Relaxed crystal structures

SrTaO3 (I4/mcm), relaxed in r2SCAN:
{"group": "I4/mcm", "cell": {"a": 5.689, "c": 8.078}, "sites": [["Sr", "4b", 0, 0.5, 0.25], ["Ta", "4c", 0, 0, 0], ["O", "4a", 0, 0, 0.25], ["O", "8h", 0.2297, 0.7297, 0]]}

Sr2HfTaO6 (P21/c), relaxed in r2SCAN:
{"group": "P2_1/n", "cell": {"a": 5.721, "b": 5.725, "c": 8.152, "beta": 89.99}, "sites": [["Sr", "4e", 0.5005, 0.5188, 0.2499], ["Hf", "2c", 0, 0.5, 0], ["Ta", "2b", 0.5, 0, 0], ["O", "4e", 0.2199, 0.2118, 0.9786], ["O", "4e", 0.2886, 0.7199, 0.9782], ["O", "4e", 0.4572, 0.9929, 0.2462]]}

Sr3LaAl2Ta2O12 (Pn-3m), relaxed in r2SCAN:
{"group": "Pn-3m", "origin": 2, "cell": {"a": 7.804}, "sites": [["La", "2a", 0.25, 0.25, 0.25], ["Sr", "6d", 0.25, 0.75, 0.75], ["Al", "4b", 0, 0, 0], ["Ta", "4c", 0.5, 0.5, 0.5], ["O", "24k", 0.0018, 0.0018, 0.2438]]}

Ba4ScHfTa2O12 (R-3m), relaxed in r2SCAN:
{"group": "R-3m", "cell": {"a": 5.836, "c": 28.605}, "sites": [["Ba", "6c", 0, 0, 0.1261], ["Ba", "6c", 0, 0, 0.3762], ["Hf", "3a", 0, 0, 0], ["Sc", "3b", 0, 0, 0.5], ["Ta", "6c", 0, 0, 0.2492], ["O", "18h", 0.8302, 0.1698, 0.0421], ["O", "18h", 0.8286, 0.1714, 0.5432]]}

Ba2ThTaO6 (I4/m), relaxed in r2SCAN:
{"group": "I4/m", "cell": {"a": 6.085, "c": 8.686}, "sites": [["Ba", "4d", 0, 0.5, 0.25], ["Th", "2a", 0, 0, 0], ["Ta", "2b", 0, 0, 0.5], ["O", "4e", 0, 0, 0.2658], ["O", "8h", 0.2969, 0.2358, 0]]}

Ba2HfTaO6 (P63/mmc), relaxed in r2SCAN:
{"group": "P6_3/mmc", "cell": {"a": 5.951, "c": 18.932}, "sites": [["Ba", "2a", 0, 0, 0], ["Ba", "4f", "1/3", "2/3", 0.1368], ["Ba", "2d", "1/3", "2/3", 0.75], ["Hf", "4f", "1/3", "2/3", 0.5606], ["Ta", "4e", 0, 0, 0.1833], ["O", "6g", 0.5, 0, 0], ["O", "12k", 0.8333, 0.6666, 0.1257], ["O", "6h", 0.1605, 0.321, 0.25]]}

Ba2HfTaO6 (P4/mmm), relaxed in r2SCAN:
{"group": "P4/mmm", "cell": {"a": 4.133, "c": 8.275}, "sites": [["Ba", "2h", 0.5, 0.5, 0.2513], ["Hf", "1a", 0, 0, 0], ["Ta", "1b", 0, 0, 0.5], ["O", "2f", 0, 0.5, 0], ["O", "2e", 0, 0.5, 0.5], ["O", "2g", 0, 0, 0.2551]]}

Ba2HfTaO6 (P-3m1), relaxed in r2SCAN:
{"group": "P-3m1", "cell": {"a": 5.847, "c": 14.311}, "sites": [["Ba", "2c", 0, 0, 0.2524], ["Ba", "2d", "1/3", "2/3", 0.0848], ["Ba", "2d", "1/3", "2/3", 0.5823], ["Hf", "1a", 0, 0, 0], ["Hf", "2d", "1/3", "2/3", 0.8303], ["Ta", "1b", 0, 0, 0.5], ["Ta", "2d", "1/3", "2/3", 0.3386], ["O", "6i", 0.1668, 0.8332, 0.915], ["O", "6i", 0.1676, 0.8324, 0.4181], ["O", "6i", 0.4972, 0.5028, 0.2545]]}
